Relaxed crystal structures

AgRhS2 (P21/m), relaxed in r2SCANh:
{"group": "P2_1/m", "cell": {"a": 6.114, "b": 3.531, "c": 7.415, "beta": 105.87}, "sites": [["Ag", "2e", 0.2457, 0.25, 0.0001], ["Rh", "2e", 0.75, 0.25, 0.4996], ["S", "2e", 0.1385, 0.25, 0.6677], ["S", "2e", 0.3605, 0.25, 0.3325]]}

Ag8Rh7AsS16 (Cm), relaxed in r2SCANh:
{"group": "Cm", "cell": {"a": 12.262, "b": 14.15, "c": 8.265, "beta": 119.57}, "sites": [["Ag", "2a", 0, 0, 0], ["Ag", "2a", 0.4695, 0, 0.0062], ["Ag", "4b", 0.1988, 0.36, 0.9984], ["Ag", "4b", 0.2122, 0.1316, 0.012], ["Ag", "4b", 0.4716, 0.2472, 0.0066], ["Rh", "2a", 0.4646, 0, 0.5053], ["Rh", "4b", 0.2138, 0.3737, 0.5057], ["Rh", "4b", 0.2169, 0.125, 0.5068], ["Rh", "4b", 0.4638, 0.2491, 0.5047], ["As", "2a", 0.9628, 0, 0.5041], ["S", "2a", 0.0851, 0, 0.3246], ["S", "2a", 0.3555, 0, 0.6741], ["S", "2a", 0.5759, 0, 0.3382], ["S", "2a", 0.8505, 0, 0.6794], ["S", "4b", 0.0764, 0.2498, 0.3395], ["S", "4b", 0.102, 0.3743, 0.6708], ["S", "4b", 0.1103, 0.1307, 0.6837], ["S", "4b", 0.3151, 0.3674, 0.326], ["S", "4b", 0.3267, 0.1254, 0.3418], ["S", "4b", 0.3545, 0.2497, 0.674]]}

LiAg7Rh8S16 (Cm), relaxed in r2SCANh:
{"group": "Cm", "cell": {"a": 12.249, "b": 14.141, "c": 8.219, "beta": 120.11}, "sites": [["Li", "2a", 0, 0, 0], ["Ag", "2a", 0.487, 0, 0.9995], ["Ag", "4b", 0.2233, 0.3715, 0.0016], ["Ag", "4b", 0.2499, 0.1302, 0.9975], ["Ag", "4b", 0.4867, 0.2363, 0.9996], ["Rh", "2a", 0.4861, 0, 0.4993], ["Rh", "2a", 0.986, 0, 0.4994], ["Rh", "4b", 0.2346, 0.1247, 0.4957], ["Rh", "4b", 0.2378, 0.3753, 0.5036], ["Rh", "4b", 0.4861, 0.2493, 0.4995], ["S", "2a", 0.0929, 0, 0.3246], ["S", "2a", 0.3737, 0, 0.6637], ["S", "2a", 0.5988, 0, 0.3353], ["S", "2a", 0.8796, 0, 0.6745], ["S", "4b", 0.0965, 0.2518, 0.3321], ["S", "4b", 0.1251, 0.3751, 0.6692], ["S", "4b", 0.1266, 0.1252, 0.6648], ["S", "4b", 0.3457, 0.3749, 0.3344], ["S", "4b", 0.3471, 0.125, 0.3297], ["S", "4b", 0.376, 0.2482, 0.6672]]}

KAg7Rh8S16 (Cm), relaxed in r2SCAN:
{"group": "Cm", "cell": {"a": 12.32, "b": 14.202, "c": 8.221, "beta": 120.1}, "sites": [["K", "2a", 0, 0, 0], ["Ag", "2a", 0.3764, 0, 0.9853], ["Ag", "4b", 0.0991, 0.383, 0.9916], ["Ag", "4b", 0.1472, 0.1784, 0.9888], ["Ag", "4b", 0.3724, 0.2394, 0.9887], ["Rh", "2a", 0.3595, 0, 0.481], ["Rh", "2a", 0.8639, 0, 0.5011], ["Rh", "4b", 0.1108, 0.1247, 0.4867], ["Rh", "4b", 0.1128, 0.3761, 0.4916], ["Rh", "4b", 0.3624, 0.2499, 0.4893], ["S", "2a", 0.2509, 0, 0.65], ["S", "2a", 0.4748, 0, 0.3202], ["S", "2a", 0.7484, 0, 0.6661], ["S", "2a", 0.9674, 0, 0.326], ["S", "4b", 0.0077, 0.129, 0.6629], ["S", "4b", 0.2212, 0.1284, 0.3136], ["S", "4b", 0.2243, 0.3777, 0.3286], ["S", "4b", 0.2527, 0.2496, 0.6564], ["S", "4b", 0.4733, 0.2492, 0.3208], ["S", "4b", 0.4983, 0.1237, 0.6549]]}

Ag8Rh7SbS16 (Cm), relaxed in r2SCANh:
{"group": "Cm", "cell": {"a": 12.339, "b": 14.254, "c": 8.264, "beta": 119.33}, "sites": [["Ag", "2a", 0, 0, 0], ["Ag", "2a", 0.4517, 0, 0.0102], ["Ag", "4b", 0.1804, 0.3535, 0.998], ["Ag", "4b", 0.201, 0.1305, 0.019], ["Ag", "4b", 0.4548, 0.2455, 0.0095], ["Rh", "2a", 0.4498, 0, 0.5096], ["Rh", "4b", 0.1968, 0.3726, 0.5089], ["Rh", "4b", 0.2034, 0.1253, 0.5104], ["Rh", "4b", 0.4484, 0.2474, 0.5079], ["Sb", "2a", 0.9466, 0, 0.5072], ["S", "2a", 0.075, 0, 0.3253], ["S", "2a", 0.3399, 0, 0.6777], ["S", "2a", 0.561, 0, 0.3426], ["S", "2a", 0.8258, 0, 0.694], ["S", "4b", 0.0615, 0.2494, 0.3428], ["S", "4b", 0.0848, 0.3743, 0.6724], ["S", "4b", 0.1014, 0.1378, 0.6935], ["S", "4b", 0.2954, 0.3622, 0.3246], ["S", "4b", 0.3135, 0.1246, 0.347], ["S", "4b", 0.3385, 0.2495, 0.6764]]}

NaAg7Rh8S16 (Cm), relaxed in r2SCANh:
{"group": "Cm", "cell": {"a": 12.267, "b": 14.149, "c": 8.214, "beta": 120.02}, "sites": [["Na", "2a", 0, 0, 0], ["Ag", "2a", 0.4026, 0, 0.9958], ["Ag", "4b", 0.1422, 0.375, 0.9992], ["Ag", "4b", 0.1773, 0.1475, 0.9959], ["Ag", "4b", 0.4017, 0.2405, 0.9971], ["Rh", "2a", 0.3995, 0, 0.4949], ["Rh", "2a", 0.9, 0, 0.5009], ["Rh", "4b", 0.1484, 0.1246, 0.4944], ["Rh", "4b", 0.1508, 0.3755, 0.4994], ["Rh", "4b", 0.4002, 0.2495, 0.4977], ["S", "2a", 0.0071, 0, 0.327], ["S", "2a", 0.2879, 0, 0.6608], ["S", "2a", 0.512, 0, 0.3307], ["S", "2a", 0.7893, 0, 0.6707], ["S", "4b", 0.0103, 0.251, 0.3293], ["S", "4b", 0.0382, 0.3754, 0.6652], ["S", "4b", 0.042, 0.1267, 0.6655], ["S", "4b", 0.2606, 0.1259, 0.3258], ["S", "4b", 0.2609, 0.3759, 0.3334], ["S", "4b", 0.2897, 0.2493, 0.6648]]}

Ag8BiRh7S16 (Cm), relaxed in r2SCANh:
{"group": "Cm", "cell": {"a": 12.399, "b": 14.33, "c": 8.249, "beta": 119.1}, "sites": [["Ag", "2a", 0, 0, 0], ["Ag", "2a", 0.4574, 0, 0.0107], ["Ag", "4b", 0.1811, 0.3546, 0.9963], ["Ag", "4b", 0.2052, 0.1347, 0.0211], ["Ag", "4b", 0.4594, 0.2465, 0.01], ["Bi", "2a", 0.949, 0, 0.5078], ["Rh", "2a", 0.4528, 0, 0.5094], ["Rh", "4b", 0.1991, 0.3723, 0.5095], ["Rh", "4b", 0.2083, 0.1259, 0.5119], ["Rh", "4b", 0.4517, 0.2465, 0.508], ["S", "2a", 0.0834, 0, 0.3264], ["S", "2a", 0.3433, 0, 0.6781], ["S", "2a", 0.565, 0, 0.3434], ["S", "2a", 0.823, 0, 0.6996], ["S", "4b", 0.0659, 0.2493, 0.3439], ["S", "4b", 0.0865, 0.3746, 0.6713], ["S", "4b", 0.1068, 0.1411, 0.696], ["S", "4b", 0.2959, 0.3585, 0.3218], ["S", "4b", 0.3178, 0.1245, 0.3482], ["S", "4b", 0.3414, 0.2499, 0.6765]]}

Ag8BiRh7S16 (Cm), relaxed in HSEsol:
{"group": "Cm", "cell": {"a": 12.301, "b": 14.214, "c": 8.17, "beta": 119.32}, "sites": [["Ag", "2a", 0, 0, 0], ["Ag", "2a", 0.4609, 0, 0.0103], ["Ag", "4b", 0.1842, 0.3551, 0.9957], ["Ag", "4b", 0.2064, 0.1346, 0.0205], ["Ag", "4b", 0.4625, 0.2473, 0.0096], ["Bi", "2a", 0.9519, 0, 0.5079], ["Rh", "2a", 0.4553, 0, 0.5087], ["Rh", "4b", 0.2018, 0.3724, 0.5091], ["Rh", "4b", 0.2109, 0.126, 0.5119], ["Rh", "4b", 0.4542, 0.2467, 0.5073], ["S", "2a", 0.0866, 0, 0.3272], ["S", "2a", 0.3461, 0, 0.6768], ["S", "2a", 0.5677, 0, 0.3438], ["S", "2a", 0.8247, 0, 0.6979], ["S", "4b", 0.0688, 0.2492, 0.3443], ["S", "4b", 0.089, 0.3747, 0.6699], ["S", "4b", 0.1097, 0.1418, 0.6951], ["S", "4b", 0.2982, 0.3582, 0.322], ["S", "4b", 0.32, 0.1245, 0.3483], ["S", "4b", 0.3441, 0.2501, 0.6753]]}
